Relaxed structures: amorphous Co61Ta17B13Si9

A learned potential made each cell by melting and quenching, and DFT then relaxed it at 0 K.

A cell of the glass, with its volume free (B13Co60Si9Ta17), relaxed in r2SCAN:
99
Lattice="10.3702 0 0 0 10.3702 0 0 0 10.3702" pbc="T T T"
Si 3.152 6.94 0.133
B 5.94 4.131 0.203
Co 8.497 0.762 0.283
Co 5.638 10.141 0.263
Co 5.361 7.741 0.472
Co 7.776 8.96 0.545
Ta 4.425 2.353 0.621
Co 10.131 2.647 0.588
Ta 7.265 6.102 0.702
Co 7.792 3.396 0.86
Si 0.695 7.68 0.967
Co 4.411 5.226 1.139
Ta 0.437 10.288 1.062
Ta 10.081 5.204 1.385
Co 2.846 8.87 1.381
Ta 2.248 3.84 1.616
Co 2.514 1.089 1.959
B 9.269 1.602 2.179
B 0.746 1.982 2.175
Co 8.919 7.548 2.175
Si 4.459 10.218 2.212
Ta 6.785 1.161 2.252
Co 2.183 6.431 2.318
Co 6.511 8.852 2.501
Ta 5.867 4.01 2.7
Co 8.857 9.862 2.66
Co 8.106 5.091 2.839
Ta 4.682 7.033 2.763
B 8.119 2.984 2.915
B 2.065 9.864 3.021
Co 0.733 8.453 3.064
Co 10.157 3.404 3.184
Co 4.297 2.239 3.265
B 1.125 4.995 3.368
Co 0.501 0.632 3.774
Co 1.986 2.649 3.901
Si 7.313 7.129 3.852
Co 3.439 8.766 3.891
Co 9.831 6.239 3.953
B 3.077 0.647 4.139
Co 8.704 1.432 4.198
Co 5.175 0.213 4.273
Ta 3.322 4.847 4.329
B 7.011 5.02 4.535
Co 7.389 9.845 4.506
Co 6.532 2.309 4.679
Co 1.588 6.861 4.722
Co 8.531 3.868 4.823
Co 5.428 5.894 4.937
Co 5.553 8.321 4.976
Ta 9.539 8.528 5.083
Co 1.703 9.374 5.168
Co 0.476 4.769 5.37
Co 10.219 2.356 5.734
Co 2.031 1.189 5.816
Co 8.26 6.172 5.796
Ta 4.396 2.128 5.929
Co 3.52 7.262 5.926
B 8.122 2.431 6.146
Co 2.222 3.469 6.084
Co 3.835 9.841 6.173
B 2.17 5.609 6.4
Co 8.293 0.401 6.453
Si 6.019 10.112 6.544
Si 0.118 0.23 6.636
Co 7.554 8.294 6.734
Ta 6.602 4.314 6.763
Co 4.04 4.869 6.946
Co 5.73 6.927 6.984
Co 9.205 4.151 7.068
Co 0.777 8.469 7.058
Co 6.537 1.853 7.289
B 2.634 8.587 7.276
Ta 10.188 6.441 7.603
Si 0.943 2.314 7.737
Co 2.319 0.183 7.922
Co 1.301 4.518 7.989
Co 3.169 2.645 8.078
Co 2.69 6.697 8.129
Co 7.766 6.008 8.255
Co 4.646 0.893 8.473
Ta 8.762 2.141 8.553
Ta 4.398 8.734 8.629
Ta 9.249 9.222 8.554
Co 5.25 3.378 8.673
Co 6.975 10.195 8.653
Si 6.9 7.906 9.039
Co 0.303 0.659 9.118
Ta 5.151 5.821 9.071
B 7.165 4.332 9.29
Co 1.577 8.596 9.405
Co 3.065 4.471 9.524
Co 9.329 4.587 9.456
Co 6.568 1.894 9.791
Co 1.142 5.999 9.892
Co 1.98 2.171 10.031
B 0.912 4.008 9.98
Co 9.294 7.181 9.975
Si 2.951 0.098 10.155

A cell of the glass, with its volume free (B13Co62Si9Ta17), relaxed in r2SCAN:
101
Lattice="10.4458 0 0 0 10.4458 0 0 0 10.4458" pbc="T T T"
Co 9.536 8.832 0.023
Ta 7.274 2.309 0.111
Co 4.368 5.586 0.115
Co 5.872 10.267 0.348
Co 2.346 1.544 0.417
Co 1.195 3.835 0.539
Si 4.378 8.058 0.52
Co 6.66 4.843 0.591
Ta 0.145 6.315 0.572
B 4.175 0.796 0.736
Co 1.234 8.649 0.948
Co 4.96 2.695 1.035
Co 8.259 0.329 1.167
Co 9.25 4.157 1.343
Co 8.205 6.662 1.342
Si 0.158 0.314 1.396
Co 3.091 9.718 1.583
B 9.309 2.145 1.837
B 5.066 4.71 1.906
Co 5.659 6.658 1.941
Co 3.156 3.856 1.988
Co 3.015 6.666 2
Ta 7.04 8.738 2.125
Co 0.923 2.334 2.38
Co 9.594 8.86 2.452
Co 5.871 0.678 2.59
Co 7.595 2.646 2.594
Co 1.221 4.847 2.68
Co 4.642 8.657 2.752
Ta 3.455 1.304 2.963
Co 9.718 5.894 3.128
Ta 7.264 5.16 3.16
Co 5.405 3.265 3.323
Co 1.239 10.193 3.27
Ta 1.073 7.571 3.424
Co 9.413 0.906 3.473
Co 4.471 5.525 3.615
B 3.033 9.45 3.709
B 2.546 5.808 3.962
Ta 9.757 3.552 4.082
Si 8.658 7.529 4.106
Si 7.114 1.318 4.332
Co 6.159 7.325 4.339
Co 7.766 9.645 4.271
Si 0.905 1.491 4.588
Ta 2.825 3.494 4.614
Co 3.51 7.593 4.593
Co 10.061 9.317 4.936
Ta 5.159 9.762 4.871
Co 7.444 3.37 5.132
Co 5.135 2.04 5.227
Co 0.899 5.305 5.168
Co 2.896 0.749 5.405
Si 1.915 9.031 5.441
Co 8.623 5.599 5.45
Ta 5.606 4.761 5.698
Co 3.412 5.519 5.82
Ta 9.14 1.107 6.099
Co 1.004 2.87 6.335
Ta 10.438 7.327 6.405
Si 4.934 7.448 6.428
Ta 7.581 8.201 6.378
Co 6.877 0.227 6.455
Co 0.92 0.042 6.789
B 2.014 4.624 6.868
B 7.551 4.712 6.942
Co 2.45 7.168 6.912
Si 4.623 0.85 7.027
Co 9.111 3.515 6.986
B 0.227 4.73 7.143
Co 3.43 9.357 7.136
Co 3.786 3.204 7.174
Ta 6.653 2.462 7.505
Co 9.52 9.445 7.71
Co 8.953 5.938 7.947
Ta 2.386 1.282 8.243
Co 10.373 1.7 8.17
Co 3.433 5.328 8.305
Ta 6.192 6.069 8.324
Co 1.469 8.619 8.448
Ta 5.872 9.389 8.396
Co 0.975 6.086 8.469
Co 1.567 3.646 8.564
B 8.71 2.455 8.745
Co 4.188 7.61 8.672
B 10.124 7.614 8.829
Co 8.122 7.892 8.802
Co 8.064 0.414 8.983
Co 7.743 4.201 8.996
Co 5.381 3.79 9.16
Co 4.722 1.454 9.313
Co 9.948 4.232 9.359
Co 0.644 10.421 9.571
Co 3.392 9.838 9.681
Si 3.33 3.418 9.904
B 2.209 5.274 10.035
B 8.071 5.986 9.954
Co 2.449 7.234 10.045
B 7.558 9.281 10.219
Co 6.403 7.531 10.308
Co 10.09 2.072 10.444

A cell of the glass, with its volume free (B13Co60Si9Ta17), relaxed in r2SCAN:
99
Lattice="10.3832 0 0 0 10.3832 0 0 0 10.3832" pbc="T T T"
Si 0.995 4.203 0.031
Ta 3.985 1.756 0.1
Ta 10.079 0.957 0.223
Co 2.289 10.216 0.186
Co 1.992 7.699 0.47
Co 5.857 0.314 0.619
B 7.794 6.44 0.679
Co 4.351 8.723 0.778
Co 3.219 3.974 0.996
Ta 8.855 3.534 1.423
Co 6.514 4.691 1.449
Ta 4.156 6.149 1.403
Co 6.329 7.624 1.436
Ta 8.535 8.91 1.426
Co 7.976 1.094 1.487
Co 1.484 5.653 1.732
Co 0.487 9.287 1.665
Co 5.889 2.357 1.932
Co 0.896 3.056 2.024
Si 1.73 0.888 2.072
Co 4.094 0.24 2.219
Co 8.464 6.278 2.478
Si 0.109 7.243 2.587
Ta 2.646 8.506 2.689
Co 3.358 2.375 2.772
Co 6.426 10.044 2.772
Co 10.017 0.904 3.061
Co 6.047 6.046 3.344
Co 2.612 4.498 3.403
Co 4.939 8.243 3.35
Co 5.04 3.905 3.598
Si 7.304 8.006 3.576
Si 7.77 1.304 3.712
B 9.524 2.727 3.693
Co 7.738 4.102 3.663
Ta 10.262 4.925 4
B 4.076 10.123 4.107
Co 5.371 1.533 4.191
Co 2.229 0.529 4.295
Co 1.612 6.749 4.313
Co 1.132 2.662 4.352
B 7.77 5.995 4.353
Ta 0.542 9.109 4.47
Ta 4.042 6.262 4.673
Co 8.411 9.648 4.743
Co 9.309 7.289 4.788
B 6.703 3.003 4.944
Si 3.347 2.624 5.066
B 8.539 3.131 5.233
Co 3.165 8.678 5.166
Ta 5.955 9.716 5.306
Co 6.142 4.945 5.543
Ta 9.821 1.198 5.724
Co 2.145 4.516 5.718
Co 6.819 7.318 5.744
Co 7.296 1.352 5.972
Co 8.468 5.195 5.99
Co 3.913 0.586 6.104
Co 5.245 2.868 6.293
Co 10.254 3.536 6.4
Co 0.39 6.032 6.363
Co 1.758 1.795 6.731
Si 1.988 9.695 6.713
Co 9.953 9.312 6.757
B 5.134 6.691 6.851
Ta 2.679 6.96 7.001
Co 4.689 8.752 7.153
Co 4.209 4.936 7.255
Co 7.424 9.475 7.395
Ta 7.607 3.297 7.506
Ta 8.81 7.314 7.476
B 6.342 7.762 7.713
Co 3.588 2.685 7.802
Co 6.678 5.713 7.78
B 0.21 2.05 7.985
Co 1.522 4.197 8.011
Co 8.781 1.026 8.106
Ta 5.762 1.111 8.08
Si 9.549 4.963 8.116
B 0.839 6.117 8.343
Co 0.79 0.131 8.436
Co 3.269 0.379 8.413
Co 0.937 8.033 8.375
Co 4.841 6.864 9.023
Co 3.177 8.545 9.08
Co 9.306 9.119 9.199
Co 5.551 9.228 9.25
Co 9.636 3.152 9.331
B 2.995 3.773 9.398
Co 1.676 2.165 9.46
Ta 5.324 4.146 9.475
Co 7.322 7.626 9.487
Co 2.577 5.833 9.551
Si 7.604 0.008 9.725
Co 7.907 4.95 9.737
Co 7.219 2.432 9.961
B 0.677 9.087 10.068
B 6.199 6.113 10.323
Ta 10.026 6.723 10.301

A cell of the glass, with its volume free (B13Co62Si9Ta17), relaxed in r2SCAN:
101
Lattice="10.4409 0 0 0 10.4409 0 0 0 10.4409" pbc="T T T"
Ta 4.861 2.431 0.042
Co 8.17 6.066 0.052
Co 9.475 8.081 0.512
Ta 9.604 3.522 0.62
Si 6.783 4.396 0.561
Co 4.387 0.047 0.72
Si 2.606 6.568 0.684
Co 0.286 5.858 0.82
B 1.065 1.972 0.922
Co 4.58 5.377 0.878
Co 4.317 8.045 1.007
Co 6.885 8.28 0.977
Co 1.463 8.408 1.074
Co 6.618 0.465 1.245
Ta 2.247 4.069 1.523
Co 0.449 0.054 1.678
Co 8.883 1.318 1.711
Co 2.854 1.652 1.722
B 5.785 6.878 1.823
B 8.244 7.021 1.77
Co 7.004 2.814 2.192
Co 4.608 3.419 2.259
Co 8.363 5.11 2.32
Co 3.012 9.848 2.44
Ta 8.563 9.311 2.517
B 2.987 7.946 2.627
Co 9.992 7.11 2.724
Co 0.58 2.483 2.811
Si 0.098 4.768 2.835
Co 6.024 5.072 2.841
Co 4.977 1.254 2.876
Co 1.902 6.348 3.013
Ta 5.455 9.21 3.103
Co 4.517 6.871 3.416
Co 1.003 8.795 3.401
Co 7.204 7.174 3.496
Co 7.176 1.007 3.607
Co 1.478 0.652 3.685
Co 3.088 2.612 3.876
Co 3.813 4.774 3.949
Co 9.594 0.481 4.004
Ta 8.885 3.075 4.044
B 7.45 5.109 4.218
Si 3.524 0.354 4.489
Co 9.318 5.777 4.553
Ta 5.873 3.124 4.787
Co 9.462 8.293 4.781
Co 7.49 9.499 4.81
Ta 1.53 4.416 4.97
Si 0.843 7.011 5.04
Ta 3.114 8.158 5.16
Co 5.743 5.714 5.304
Co 5.494 0.489 5.498
Co 5.69 8.159 5.499
Co 1.656 1.916 5.613
B 3.605 5.878 5.578
Co 0.858 9.89 5.554
Co 7.673 1.428 5.937
Co 7.857 7.091 5.947
Si 9.948 1.39 6.005
Co 7.859 4.366 6.039
Co 3.832 1.972 6.437
B 6.78 9.917 6.578
Co 3.032 10.128 6.604
Co 4.161 4.368 6.76
Co 10.255 3.363 6.861
Co 2.06 5.978 6.933
Ta 9.99 5.889 7.033
Ta 9.13 9.54 6.968
B 6.23 4.736 7.114
B 6.152 6.768 7.059
Co 4.244 6.888 7.24
Co 1.015 8.335 7.254
Co 6.001 2.608 7.378
Si 2.034 3.403 7.438
Co 4.93 9.262 7.473
Ta 1.302 0.752 7.939
Co 7.058 8.445 7.902
Co 8.998 1.406 8.106
Co 7.588 6.059 8.147
Co 6.617 0.535 8.186
B 4.041 2.935 8.341
Ta 8.296 3.789 8.45
Co 9.3 7.716 8.574
Co 3.942 0.807 8.676
B 0.011 2.653 8.823
Ta 3.023 8.504 8.927
Co 5.601 4.348 9.01
Co 0.634 4.477 9.003
Ta 3.143 5.105 9.097
Co 1.118 6.896 9.258
B 9.7 5.761 9.402
Ta 5.558 6.822 9.491
Si 0.428 9.198 9.47
Co 2.176 2.549 9.663
B 7.694 7.8 9.653
Si 5.689 9.515 9.68
Ta 8.348 10.174 9.946
Co 10.383 1.125 10.036
Co 7.415 2.202 10.114
Co 2.196 0.114 10.405
